Relaxed structures from a DFT study of an adlayer of TaCp on N-terminated ε-TaN(10-11)

They can include metastable forms and reference structures, such as a clean host or a free molecule. Learned potentials proposed many of the starting structures, and made any amorphous part.

A slab (C10H10N48Ta50), relaxed in rev-vdW-DF2 with the first 56 atoms held:
118
Lattice="10.7408 0 0 0 10.4199 0 0 0 27.5" pbc="T T F"
N 3.712 1.023 6
N 9.083 3.628 6
N 3.712 6.233 6
N 9.083 8.838 6
Ta 5.541 0 6.553
Ta 0.17 2.605 6.553
Ta 5.541 5.21 6.553
Ta 0.17 7.815 6.553
Ta 2.224 0 6.961
N 7.594 0.559 6.961
Ta 7.594 2.605 6.961
N 2.224 3.164 6.961
Ta 2.224 5.21 6.961
N 7.594 5.769 6.961
Ta 7.594 7.815 6.961
N 2.224 8.374 6.961
Ta 9.648 0 7.369
Ta 4.277 2.605 7.369
Ta 9.648 5.21 7.369
Ta 4.277 7.815 7.369
N 0.735 1.023 7.922
N 6.106 3.628 7.922
N 0.735 6.233 7.922
N 6.106 8.838 7.922
N 5.292 1.023 8.447
N 10.662 3.628 8.447
N 5.292 6.233 8.447
N 10.662 8.838 8.447
Ta 7.12 0 9
Ta 1.75 2.605 9
Ta 7.12 5.21 9
Ta 1.75 7.815 9
Ta 3.803 0 9.408
N 9.174 0.559 9.408
Ta 9.174 2.605 9.408
N 3.803 3.164 9.408
Ta 3.803 5.21 9.408
N 9.174 5.769 9.408
Ta 9.174 7.815 9.408
N 3.803 8.374 9.408
Ta 0.486 0 9.816
Ta 5.857 2.605 9.816
Ta 0.486 5.21 9.816
Ta 5.857 7.815 9.816
N 2.315 1.023 10.369
N 7.685 3.628 10.369
N 2.315 6.233 10.369
N 7.685 8.838 10.369
N 6.872 1.023 10.894
N 1.501 3.628 10.894
N 6.872 6.233 10.894
N 1.501 8.838 10.894
Ta 8.7 0 11.447
Ta 3.33 2.605 11.447
Ta 8.7 5.21 11.447
Ta 3.33 7.815 11.447
N 5.391 3.171 11.831
N 0.021 5.764 11.842
N 0.017 0.56 11.852
Ta 0.016 2.603 11.867
Ta 5.38 5.209 11.856
Ta 0.024 7.799 11.854
N 5.387 8.366 11.861
Ta 5.402 10.404 11.86
Ta 7.449 2.591 12.261
Ta 2.077 5.209 12.272
Ta 7.44 7.82 12.27
Ta 2.069 10.416 12.269
N 3.901 1.011 12.782
N 9.252 3.62 12.797
N 3.888 6.229 12.823
N 9.281 8.827 12.803
N 8.444 0.989 13.338
N 3.051 3.598 13.326
N 8.397 6.213 13.341
N 3.052 8.827 13.348
Ta 4.92 2.622 13.865
Ta 10.268 5.228 13.88
Ta 4.979 7.816 13.942
Ta 10.359 10.412 13.925
Ta 1.545 2.576 14.303
N 6.971 3.197 14.262
Ta 6.836 5.223 14.291
N 1.597 5.814 14.288
Ta 1.497 7.845 14.293
N 7.016 8.396 14.332
Ta 6.921 10.409 14.3
N 1.652 0.559 14.355
Ta 3.728 0.065 14.596
Ta 9.097 7.836 14.61
Ta 9.074 2.564 14.675
Ta 3.7 5.143 14.694
N 5.377 6.213 15.156
N 0.003 8.817 15.166
N 5.375 1.052 15.303
N 0.007 3.65 15.271
Ta 6.664 2.386 16.146
Ta 1.255 4.978 16.154
H 9.714 2.222 16.959
H 4.304 5.215 17.081
C 8.664 2.352 17.28
C 3.232 5.185 17.32
H 8.406 4.581 17.53
H 2.688 7.37 17.548
H 8.116 0.2 17.703
C 8.047 3.576 17.744
C 2.441 6.329 17.739
C 7.86 1.251 17.798
H 2.936 2.985 17.769
C 2.548 3.997 17.837
C 6.843 3.232 18.413
C 1.282 5.844 18.407
C 6.755 1.806 18.497
C 1.372 4.425 18.512
H 6.121 3.936 18.821
H 0.47 6.458 18.792
H 5.952 1.25 18.975
H 0.625 3.779 18.97

A slab (C15H15N48Ta51), relaxed in rev-vdW-DF2 with the first 56 atoms held:
129
Lattice="10.7408 0 0 0 10.4199 0 0 0 27.5" pbc="T T F"
N 3.712 1.023 6
N 9.083 3.628 6
N 3.712 6.233 6
N 9.083 8.838 6
Ta 5.541 0 6.553
Ta 0.17 2.605 6.553
Ta 5.541 5.21 6.553
Ta 0.17 7.815 6.553
Ta 2.224 0 6.961
N 7.594 0.559 6.961
Ta 7.594 2.605 6.961
N 2.224 3.164 6.961
Ta 2.224 5.21 6.961
N 7.594 5.769 6.961
Ta 7.594 7.815 6.961
N 2.224 8.374 6.961
Ta 9.648 0 7.369
Ta 4.277 2.605 7.369
Ta 9.648 5.21 7.369
Ta 4.277 7.815 7.369
N 0.735 1.023 7.922
N 6.106 3.628 7.922
N 0.735 6.233 7.922
N 6.106 8.838 7.922
N 5.292 1.023 8.447
N 10.662 3.628 8.447
N 5.292 6.233 8.447
N 10.662 8.838 8.447
Ta 7.12 0 9
Ta 1.75 2.605 9
Ta 7.12 5.21 9
Ta 1.75 7.815 9
Ta 3.803 0 9.408
N 9.174 0.559 9.408
Ta 9.174 2.605 9.408
N 3.803 3.164 9.408
Ta 3.803 5.21 9.408
N 9.174 5.769 9.408
Ta 9.174 7.815 9.408
N 3.803 8.374 9.408
Ta 0.486 0 9.816
Ta 5.857 2.605 9.816
Ta 0.486 5.21 9.816
Ta 5.857 7.815 9.816
N 2.315 1.023 10.369
N 7.685 3.628 10.369
N 2.315 6.233 10.369
N 7.685 8.838 10.369
N 6.872 1.023 10.894
N 1.501 3.628 10.894
N 6.872 6.233 10.894
N 1.501 8.838 10.894
Ta 8.7 0 11.447
Ta 3.33 2.605 11.447
Ta 8.7 5.21 11.447
Ta 3.33 7.815 11.447
N 0.021 0.571 11.829
N 5.391 3.16 11.835
N 0.028 5.771 11.846
Ta 0.01 2.614 11.865
Ta 5.389 5.196 11.855
Ta 0.032 7.806 11.866
N 5.393 8.37 11.855
Ta 5.39 10.411 11.866
Ta 7.447 2.596 12.265
Ta 2.082 5.208 12.284
Ta 7.446 7.817 12.273
Ta 2.079 10.401 12.251
N 3.884 1.013 12.782
N 9.25 3.626 12.814
N 3.904 6.217 12.818
N 9.277 8.833 12.798
N 8.424 0.997 13.334
N 3.046 3.587 13.344
N 3.081 8.802 13.347
N 8.412 6.23 13.354
Ta 10.29 0.037 13.864
Ta 4.909 2.597 13.865
Ta 10.274 5.253 13.887
Ta 5.001 7.78 13.927
N 1.602 0.548 14.22
Ta 1.521 2.576 14.318
N 6.965 3.176 14.271
Ta 6.866 5.204 14.285
N 1.622 5.835 14.318
Ta 1.545 7.865 14.33
N 7.037 8.386 14.346
Ta 6.919 10.389 14.307
Ta 9.134 7.9 14.621
Ta 9.087 2.569 14.693
Ta 3.722 5.143 14.695
Ta 3.695 10.405 14.665
N 5.416 6.204 15.142
N 5.361 1.031 15.311
N 10.738 3.691 15.28
N 0.022 8.945 15.323
Ta 6.624 2.376 16.149
Ta 1.256 4.968 16.164
Ta 1.307 10.363 16.186
H 9.669 2.392 17.048
H 4.31 5.543 17.008
H 2.524 7.583 17.178
C 8.603 2.463 17.314
C 3.245 5.451 17.261
H 8.22 4.681 17.541
C 2.366 6.571 17.535
H 8.132 0.285 17.737
H 3.594 1.408 17.672
C 7.907 3.659 17.748
C 7.834 1.326 17.825
C 2.709 0.836 17.94
C 2.676 4.297 17.942
H 1.056 2.352 17.996
H 3.155 3.328 18.001
C 1.38 1.327 18.11
H 3.541 9.186 18.111
C 2.679 9.848 18.149
C 1.253 6.08 18.281
C 0.536 0.225 18.45
C 6.713 3.26 18.408
C 6.694 1.836 18.507
C 1.342 9.48 18.475
C 1.478 4.707 18.58
H 0.378 6.642 18.596
H 10.217 0.281 18.677
H 0.997 8.485 18.715
H 5.951 3.933 18.799
H 5.91 1.246 18.978
H 0.804 4.081 19.162

A slab (C15H15N48Ta51), relaxed in rev-vdW-DF2 with the first 56 atoms held:
129
Lattice="10.7408 0 0 0 10.4199 0 0 0 27.5" pbc="T T F"
N 3.712 1.023 6
N 9.083 3.628 6
N 3.712 6.233 6
N 9.083 8.838 6
Ta 5.541 0 6.553
Ta 0.17 2.605 6.553
Ta 5.541 5.21 6.553
Ta 0.17 7.815 6.553
Ta 2.224 0 6.961
N 7.594 0.559 6.961
Ta 7.594 2.605 6.961
N 2.224 3.164 6.961
Ta 2.224 5.21 6.961
N 7.594 5.769 6.961
Ta 7.594 7.815 6.961
N 2.224 8.374 6.961
Ta 9.648 0 7.369
Ta 4.277 2.605 7.369
Ta 9.648 5.21 7.369
Ta 4.277 7.815 7.369
N 0.735 1.023 7.922
N 6.106 3.628 7.922
N 0.735 6.233 7.922
N 6.106 8.838 7.922
N 5.292 1.023 8.447
N 10.662 3.628 8.447
N 5.292 6.233 8.447
N 10.662 8.838 8.447
Ta 7.12 0 9
Ta 1.75 2.605 9
Ta 7.12 5.21 9
Ta 1.75 7.815 9
Ta 3.803 0 9.408
N 9.174 0.559 9.408
Ta 9.174 2.605 9.408
N 3.803 3.164 9.408
Ta 3.803 5.21 9.408
N 9.174 5.769 9.408
Ta 9.174 7.815 9.408
N 3.803 8.374 9.408
Ta 0.486 0 9.816
Ta 5.857 2.605 9.816
Ta 0.486 5.21 9.816
Ta 5.857 7.815 9.816
N 2.315 1.023 10.369
N 7.685 3.628 10.369
N 2.315 6.233 10.369
N 7.685 8.838 10.369
N 6.872 1.023 10.894
N 1.501 3.628 10.894
N 6.872 6.233 10.894
N 1.501 8.838 10.894
Ta 8.7 0 11.447
Ta 3.33 2.605 11.447
Ta 8.7 5.21 11.447
Ta 3.33 7.815 11.447
N 5.398 3.175 11.836
N 0.025 5.771 11.834
N 5.391 8.376 11.839
N 0.018 0.55 11.857
Ta 0.023 2.59 11.86
Ta 5.386 5.215 11.869
Ta 0.015 7.81 11.862
Ta 5.395 10.415 11.859
Ta 2.069 0 12.272
Ta 7.455 2.591 12.272
Ta 2.084 5.206 12.265
Ta 7.448 7.809 12.263
N 3.903 1.02 12.798
N 9.264 3.611 12.784
N 3.885 6.233 12.812
N 9.263 8.832 12.814
N 3.07 3.618 13.331
N 8.431 6.193 13.337
N 8.436 0.981 13.35
N 3.031 8.831 13.363
Ta 4.929 2.652 13.881
Ta 10.293 5.206 13.858
Ta 4.901 7.85 13.874
Ta 10.36 10.385 13.929
N 6.967 8.371 14.244
N 1.653 0.558 14.347
Ta 1.568 2.571 14.287
N 7 3.221 14.309
Ta 6.886 5.242 14.314
N 1.606 5.806 14.275
Ta 1.467 7.829 14.3
Ta 6.909 10.413 14.335
Ta 3.742 0.08 14.611
Ta 9.106 2.559 14.664
Ta 3.727 5.194 14.703
Ta 9.062 7.752 14.693
N 0.034 3.646 15.246
N 10.729 8.796 15.18
N 5.366 1.109 15.314
N 5.404 6.333 15.277
Ta 1.281 4.971 16.137
Ta 6.706 2.349 16.17
Ta 6.58 7.791 16.197
H 9.828 2.315 16.837
H 4.292 5.151 17.038
H 8.52 4.727 17.139
C 8.792 2.49 17.179
C 3.224 5.127 17.302
C 8.194 3.76 17.52
H 2.646 7.302 17.592
H 2.939 2.912 17.679
C 2.546 3.919 17.782
C 2.432 6.253 17.776
H 8.343 0.418 17.884
C 8.049 1.458 17.874
H 6.312 10.174 18.05
C 7.707 8.414 18.24
H 8.707 8.837 18.191
C 6.465 9.112 18.178
C 7.042 3.488 18.303
C 5.412 8.157 18.287
H 4.352 8.384 18.294
C 1.279 5.739 18.432
C 6.002 6.876 18.422
C 7.415 7.025 18.372
C 1.37 4.318 18.479
H 5.45 5.951 18.534
H 8.153 6.237 18.478
C 6.985 2.086 18.574
H 6.341 4.22 18.686
H 0.467 6.337 18.84
H 0.63 3.654 18.921
H 6.239 1.604 19.203

A slab (C15H15N48Ta51), relaxed in rev-vdW-DF2 with the first 56 atoms held:
129
Lattice="10.7408 0 0 0 10.4199 0 0 0 27.5" pbc="T T F"
N 3.712 1.023 6
N 9.083 3.628 6
N 3.712 6.233 6
N 9.083 8.838 6
Ta 5.541 0 6.553
Ta 0.17 2.605 6.553
Ta 5.541 5.21 6.553
Ta 0.17 7.815 6.553
Ta 2.224 0 6.961
N 7.594 0.559 6.961
Ta 7.594 2.605 6.961
N 2.224 3.164 6.961
Ta 2.224 5.21 6.961
N 7.594 5.769 6.961
Ta 7.594 7.815 6.961
N 2.224 8.374 6.961
Ta 9.648 0 7.369
Ta 4.277 2.605 7.369
Ta 9.648 5.21 7.369
Ta 4.277 7.815 7.369
N 0.735 1.023 7.922
N 6.106 3.628 7.922
N 0.735 6.233 7.922
N 6.106 8.838 7.922
N 5.292 1.023 8.447
N 10.662 3.628 8.447
N 5.292 6.233 8.447
N 10.662 8.838 8.447
Ta 7.12 0 9
Ta 1.75 2.605 9
Ta 7.12 5.21 9
Ta 1.75 7.815 9
Ta 3.803 0 9.408
N 9.174 0.559 9.408
Ta 9.174 2.605 9.408
N 3.803 3.164 9.408
Ta 3.803 5.21 9.408
N 9.174 5.769 9.408
Ta 9.174 7.815 9.408
N 3.803 8.374 9.408
Ta 0.486 0 9.816
Ta 5.857 2.605 9.816
Ta 0.486 5.21 9.816
Ta 5.857 7.815 9.816
N 2.315 1.023 10.369
N 7.685 3.628 10.369
N 2.315 6.233 10.369
N 7.685 8.838 10.369
N 6.872 1.023 10.894
N 1.501 3.628 10.894
N 6.872 6.233 10.894
N 1.501 8.838 10.894
Ta 8.7 0 11.447
Ta 3.33 2.605 11.447
Ta 8.7 5.21 11.447
Ta 3.33 7.815 11.447
N 5.398 3.175 11.835
N 0.025 5.771 11.834
N 5.39 8.376 11.839
N 0.018 0.55 11.857
Ta 0.023 2.59 11.86
Ta 5.386 5.215 11.869
Ta 0.014 7.811 11.862
Ta 5.395 10.416 11.859
Ta 2.069 0 12.273
Ta 7.455 2.591 12.273
Ta 2.084 5.206 12.264
Ta 7.448 7.809 12.262
N 3.903 1.021 12.797
N 9.264 3.611 12.786
N 3.885 6.233 12.812
N 9.263 8.832 12.814
N 3.07 3.618 13.331
N 8.43 6.194 13.336
N 8.437 0.982 13.352
N 3.031 8.831 13.364
Ta 4.929 2.653 13.88
Ta 10.293 5.207 13.859
Ta 4.901 7.849 13.873
Ta 10.36 10.386 13.93
N 6.967 8.371 14.242
N 1.653 0.558 14.346
Ta 1.568 2.573 14.287
N 7 3.224 14.31
Ta 6.886 5.245 14.314
N 1.606 5.806 14.273
Ta 1.467 7.829 14.3
Ta 6.907 10.413 14.334
Ta 3.743 0.08 14.611
Ta 9.104 2.562 14.667
Ta 3.728 5.194 14.703
Ta 9.062 7.753 14.692
N 0.037 3.648 15.245
N 10.728 8.796 15.18
N 5.366 1.111 15.315
N 5.405 6.335 15.279
Ta 1.285 4.973 16.137
Ta 6.696 2.359 16.17
Ta 6.572 7.803 16.195
H 9.818 2.381 16.86
H 4.295 5.133 17.047
H 8.471 4.774 17.123
C 8.775 2.54 17.186
C 3.226 5.11 17.309
C 8.156 3.805 17.509
H 2.656 7.282 17.62
H 2.932 2.892 17.66
C 2.542 3.899 17.773
C 2.437 6.233 17.793
H 8.353 0.471 17.919
C 8.043 1.506 17.891
H 6.312 10.216 18.01
C 7.691 8.45 18.236
H 8.695 8.864 18.182
C 6.455 9.155 18.156
C 7.005 3.525 18.291
C 5.396 8.209 18.272
H 4.336 8.445 18.27
C 1.281 5.716 18.441
C 5.975 6.927 18.431
C 7.389 7.065 18.388
C 1.366 4.295 18.472
H 8.12 6.272 18.509
C 6.967 2.127 18.579
H 5.415 6.008 18.557
H 6.288 4.252 18.659
H 0.623 3.629 18.905
H 0.47 6.313 18.853
H 6.224 1.641 19.207

A slab (C15H15N48Ta51), relaxed in rev-vdW-DF2 with the first 56 atoms held:
129
Lattice="10.7408 0 0 0 10.4199 0 0 0 27.5" pbc="T T F"
N 3.712 1.023 6
N 9.083 3.628 6
N 3.712 6.233 6
N 9.083 8.838 6
Ta 5.541 0 6.553
Ta 0.17 2.605 6.553
Ta 5.541 5.21 6.553
Ta 0.17 7.815 6.553
Ta 2.224 0 6.961
N 7.594 0.559 6.961
Ta 7.594 2.605 6.961
N 2.224 3.164 6.961
Ta 2.224 5.21 6.961
N 7.594 5.769 6.961
Ta 7.594 7.815 6.961
N 2.224 8.374 6.961
Ta 9.648 0 7.369
Ta 4.277 2.605 7.369
Ta 9.648 5.21 7.369
Ta 4.277 7.815 7.369
N 0.735 1.023 7.922
N 6.106 3.628 7.922
N 0.735 6.233 7.922
N 6.106 8.838 7.922
N 5.292 1.023 8.447
N 10.662 3.628 8.447
N 5.292 6.233 8.447
N 10.662 8.838 8.447
Ta 7.12 0 9
Ta 1.75 2.605 9
Ta 7.12 5.21 9
Ta 1.75 7.815 9
Ta 3.803 0 9.408
N 9.174 0.559 9.408
Ta 9.174 2.605 9.408
N 3.803 3.164 9.408
Ta 3.803 5.21 9.408
N 9.174 5.769 9.408
Ta 9.174 7.815 9.408
N 3.803 8.374 9.408
Ta 0.486 0 9.816
Ta 5.857 2.605 9.816
Ta 0.486 5.21 9.816
Ta 5.857 7.815 9.816
N 2.315 1.023 10.369
N 7.685 3.628 10.369
N 2.315 6.233 10.369
N 7.685 8.838 10.369
N 6.872 1.023 10.894
N 1.501 3.628 10.894
N 6.872 6.233 10.894
N 1.501 8.838 10.894
Ta 8.7 0 11.447
Ta 3.33 2.605 11.447
Ta 8.7 5.21 11.447
Ta 3.33 7.815 11.447
N 5.398 3.175 11.836
N 0.025 5.77 11.834
N 5.391 8.376 11.839
N 0.018 0.55 11.857
Ta 0.023 2.59 11.86
Ta 5.386 5.215 11.869
Ta 0.015 7.81 11.862
Ta 5.395 10.415 11.859
Ta 2.069 -0.001 12.272
Ta 7.455 2.591 12.272
Ta 2.084 5.205 12.264
Ta 7.448 7.809 12.264
N 3.904 1.02 12.797
N 9.264 3.611 12.784
N 3.885 6.233 12.812
N 9.263 8.831 12.813
N 8.436 0.98 13.349
N 3.071 3.617 13.329
N 8.43 6.192 13.338
N 3.031 8.83 13.364
Ta 4.931 2.651 13.882
Ta 10.294 5.205 13.859
Ta 4.901 7.849 13.875
Ta 10.36 10.384 13.928
N 6.967 8.37 14.245
N 1.653 0.558 14.346
Ta 1.568 2.573 14.285
N 7.001 3.219 14.311
Ta 6.886 5.24 14.315
N 1.605 5.803 14.272
Ta 1.467 7.827 14.3
Ta 6.909 10.413 14.335
Ta 3.742 0.08 14.611
Ta 9.108 2.557 14.663
Ta 3.727 5.192 14.702
Ta 9.062 7.751 14.693
N 0.033 3.647 15.244
N 10.729 8.795 15.179
N 5.364 1.109 15.316
N 5.402 6.331 15.278
Ta 1.291 4.964 16.137
Ta 6.712 2.34 16.172
Ta 6.583 7.782 16.198
H 9.838 2.271 16.819
H 4.297 5.103 17.049
C 8.805 2.452 17.17
H 8.553 4.69 17.158
C 3.229 5.073 17.317
C 8.221 3.723 17.531
H 2.941 2.847 17.614
H 2.65 7.236 17.674
H 8.342 0.376 17.848
C 2.547 3.851 17.75
C 2.437 6.182 17.825
C 8.058 1.419 17.857
H 6.308 10.14 18.085
C 7.714 8.386 18.246
H 8.712 8.815 18.203
C 6.468 9.077 18.197
C 7.072 3.451 18.317
C 5.422 8.113 18.296
H 4.36 8.334 18.307
C 6.021 6.835 18.411
C 7.432 6.994 18.359
C 1.369 4.226 18.455
C 1.281 5.648 18.459
H 5.475 5.904 18.508
H 8.176 6.21 18.451
C 7.004 2.047 18.571
H 6.38 4.185 18.716
H 0.626 3.548 18.869
H 0.468 6.232 18.885
H 6.259 1.565 19.201

A slab (C20H20N48Ta52), relaxed in rev-vdW-DF2 with the first 56 atoms held:
140
Lattice="10.7408 0 0 0 10.4199 0 0 0 27.5" pbc="T T F"
N 3.712 1.023 6
N 9.083 3.628 6
N 3.712 6.233 6
N 9.083 8.838 6
Ta 5.541 0 6.553
Ta 0.17 2.605 6.553
Ta 5.541 5.21 6.553
Ta 0.17 7.815 6.553
Ta 2.224 0 6.961
N 7.594 0.559 6.961
Ta 7.594 2.605 6.961
N 2.224 3.164 6.961
Ta 2.224 5.21 6.961
N 7.594 5.769 6.961
Ta 7.594 7.815 6.961
N 2.224 8.374 6.961
Ta 9.648 0 7.369
Ta 4.277 2.605 7.369
Ta 9.648 5.21 7.369
Ta 4.277 7.815 7.369
N 0.735 1.023 7.922
N 6.106 3.628 7.922
N 0.735 6.233 7.922
N 6.106 8.838 7.922
N 5.292 1.023 8.447
N 10.662 3.628 8.447
N 5.292 6.233 8.447
N 10.662 8.838 8.447
Ta 7.12 0 9
Ta 1.75 2.605 9
Ta 7.12 5.21 9
Ta 1.75 7.815 9
Ta 3.803 0 9.408
N 9.174 0.559 9.408
Ta 9.174 2.605 9.408
N 3.803 3.164 9.408
Ta 3.803 5.21 9.408
N 9.174 5.769 9.408
Ta 9.174 7.815 9.408
N 3.803 8.374 9.408
Ta 0.486 0 9.816
Ta 5.857 2.605 9.816
Ta 0.486 5.21 9.816
Ta 5.857 7.815 9.816
N 2.315 1.023 10.369
N 7.685 3.628 10.369
N 2.315 6.233 10.369
N 7.685 8.838 10.369
N 6.872 1.023 10.894
N 1.501 3.628 10.894
N 6.872 6.233 10.894
N 1.501 8.838 10.894
Ta 8.7 0 11.447
Ta 3.33 2.605 11.447
Ta 8.7 5.21 11.447
Ta 3.33 7.815 11.447
N 0.032 0.565 11.836
N 5.392 3.166 11.836
N 0.024 5.773 11.837
N 5.398 8.374 11.84
Ta 0.02 2.608 11.876
Ta 5.385 5.21 11.864
Ta 0.02 7.812 11.87
Ta 5.396 10.412 11.867
Ta 7.452 2.593 12.254
Ta 2.078 5.199 12.27
Ta 7.451 7.808 12.278
Ta 2.092 10.411 12.268
N 3.898 1.01 12.807
N 9.254 3.625 12.801
N 3.885 6.219 12.807
N 9.259 8.824 12.81
N 8.447 1.004 13.339
N 3.05 3.6 13.345
N 3.069 8.823 13.342
N 8.421 6.203 13.358
Ta 10.296 0.014 13.862
Ta 4.915 2.613 13.867
Ta 10.282 5.221 13.866
Ta 4.918 7.83 13.879
N 6.969 3.15 14.231
Ta 6.916 0.025 14.309
N 1.634 0.604 14.285
Ta 1.526 2.614 14.318
Ta 6.9 5.176 14.324
N 1.612 5.803 14.295
Ta 1.544 7.821 14.295
N 6.984 8.418 14.32
Ta 9.068 2.594 14.695
Ta 3.718 5.182 14.687
Ta 9.101 7.792 14.7
Ta 3.746 10.404 14.702
N 5.443 1.108 15.268
N 10.732 3.688 15.346
N 5.359 6.279 15.297
N 0.044 8.905 15.28
Ta 6.665 2.556 16.195
Ta 1.192 5.053 16.177
Ta 6.642 7.545 16.169
Ta 1.243 10.256 16.157
H 3.233 7.407 16.85
H 2.794 2.475 16.875
H 9.693 7.985 16.978
H 4.293 0.223 17.064
C 8.63 7.927 17.248
C 3.215 0.296 17.256
C 2.478 1.542 17.338
H 4.196 4.899 17.276
H 7.961 10.078 17.269
C 2.714 6.602 17.369
C 3.183 5.253 17.489
C 7.798 9.06 17.609
H 8.49 5.769 17.859
C 8.041 6.753 17.881
H 8.857 3.86 17.958
C 1.421 6.681 17.958
H 0.797 7.569 17.992
C 1.281 1.308 18.073
C 7.932 3.31 18.11
H 6.323 4.873 18.094
C 2.473 9.746 18.061
H 8.696 1.218 18.238
C 7.848 1.896 18.24
H 0.485 2.034 18.232
C 6.609 3.835 18.188
C 2.19 4.525 18.252
C 6.479 1.555 18.425
C 5.708 2.743 18.388
C 6.694 8.562 18.358
H 2.844 8.771 18.351
H 4.632 2.807 18.519
C 1.115 5.416 18.541
H 6.08 0.559 18.559
H 2.3 3.52 18.639
C 6.878 7.17 18.579
C 1.303 10.391 18.562
H 5.848 9.125 18.743
H 0.219 5.182 19.114
H 6.202 6.548 19.161
H 0.529 9.933 19.177

A slab (C20H20N48Ta52), relaxed in rev-vdW-DF2 with the first 56 atoms held:
140
Lattice="10.7408 0 0 0 10.4199 0 0 0 27.5" pbc="T T F"
N 3.712 1.023 6
N 9.083 3.628 6
N 3.712 6.233 6
N 9.083 8.838 6
Ta 5.541 0 6.553
Ta 0.17 2.605 6.553
Ta 5.541 5.21 6.553
Ta 0.17 7.815 6.553
Ta 2.224 0 6.961
N 7.594 0.559 6.961
Ta 7.594 2.605 6.961
N 2.224 3.164 6.961
Ta 2.224 5.21 6.961
N 7.594 5.769 6.961
Ta 7.594 7.815 6.961
N 2.224 8.374 6.961
Ta 9.648 0 7.369
Ta 4.277 2.605 7.369
Ta 9.648 5.21 7.369
Ta 4.277 7.815 7.369
N 0.735 1.023 7.922
N 6.106 3.628 7.922
N 0.735 6.233 7.922
N 6.106 8.838 7.922
N 5.292 1.023 8.447
N 10.662 3.628 8.447
N 5.292 6.233 8.447
N 10.662 8.838 8.447
Ta 7.12 0 9
Ta 1.75 2.605 9
Ta 7.12 5.21 9
Ta 1.75 7.815 9
Ta 3.803 0 9.408
N 9.174 0.559 9.408
Ta 9.174 2.605 9.408
N 3.803 3.164 9.408
Ta 3.803 5.21 9.408
N 9.174 5.769 9.408
Ta 9.174 7.815 9.408
N 3.803 8.374 9.408
Ta 0.486 0 9.816
Ta 5.857 2.605 9.816
Ta 0.486 5.21 9.816
Ta 5.857 7.815 9.816
N 2.315 1.023 10.369
N 7.685 3.628 10.369
N 2.315 6.233 10.369
N 7.685 8.838 10.369
N 6.872 1.023 10.894
N 1.501 3.628 10.894
N 6.872 6.233 10.894
N 1.501 8.838 10.894
Ta 8.7 0 11.447
Ta 3.33 2.605 11.447
Ta 8.7 5.21 11.447
Ta 3.33 7.815 11.447
Ta 0.011 2.595 11.844
N 5.403 3.182 11.817
N 5.39 8.386 11.842
Ta 5.387 0.009 11.875
N 0.013 0.554 11.853
Ta 5.391 5.221 11.866
N 0.027 5.757 11.854
Ta 0.021 7.799 11.868
Ta 7.455 2.594 12.28
Ta 2.09 5.214 12.279
Ta 7.444 7.812 12.263
Ta 2.073 10.411 12.259
N 3.885 1.035 12.793
N 9.28 3.615 12.8
N 3.895 6.241 12.801
N 9.26 8.835 12.799
N 3.061 3.624 13.281
N 8.449 6.198 13.332
N 8.415 0.969 13.378
N 3.029 8.808 13.366
Ta 4.939 2.668 13.852
Ta 10.343 5.192 13.917
Ta 4.914 7.846 13.87
Ta 10.344 10.383 13.915
N 6.963 8.4 14.244
N 1.598 0.513 14.259
Ta 1.627 2.533 14.317
N 6.99 3.209 14.3
Ta 6.924 5.244 14.329
Ta 1.473 7.799 14.279
Ta 6.839 0.039 14.392
N 1.661 5.756 14.398
Ta 3.672 0.104 14.658
Ta 9.109 2.57 14.671
Ta 3.776 5.154 14.699
Ta 9.055 7.765 14.669
N 10.732 8.785 15.171
N 0.098 3.623 15.273
N 5.415 6.326 15.276
N 5.287 1.209 15.371
Ta 6.662 2.474 16.23
Ta 6.635 7.778 16.2
Ta 1.465 4.752 16.304
Ta 3.521 2.413 16.453
H 3.021 9.673 16.6
H 0.813 0.821 16.729
H 9.801 2.303 16.779
H 1.451 7.941 16.948
C 2.958 0.271 17.089
C 8.782 2.477 17.178
H 8.533 4.701 17.195
C 1.732 0.998 17.285
H 9.922 6.625 17.418
C 1.386 6.98 17.455
C 8.219 3.739 17.588
C 0.17 6.298 17.733
H 8.344 0.387 17.812
C 8.065 1.432 17.868
C 2.461 6.243 18.011
H 3.506 6.512 17.959
C 3.885 0.742 18.094
H 6.53 10.063 18.195
H 4.879 0.356 18.252
C 1.936 1.94 18.318
H 5.405 5.858 18.314
C 5.988 6.775 18.346
C 7.406 6.852 18.346
C 5.471 8.093 18.28
C 7.782 8.224 18.296
H 4.425 8.384 18.276
H 8.8 8.605 18.324
C 6.584 8.988 18.251
C 7.11 3.457 18.427
C 0.493 5.131 18.477
H 8.089 6.021 18.46
C 7.051 2.045 18.642
C 1.917 5.094 18.647
H 1.175 2.607 18.71
C 3.264 1.79 18.816
H 6.448 4.182 18.888
H 10.514 4.412 18.865
H 2.481 4.377 19.232
H 6.346 1.549 19.303
H 3.713 2.355 19.631
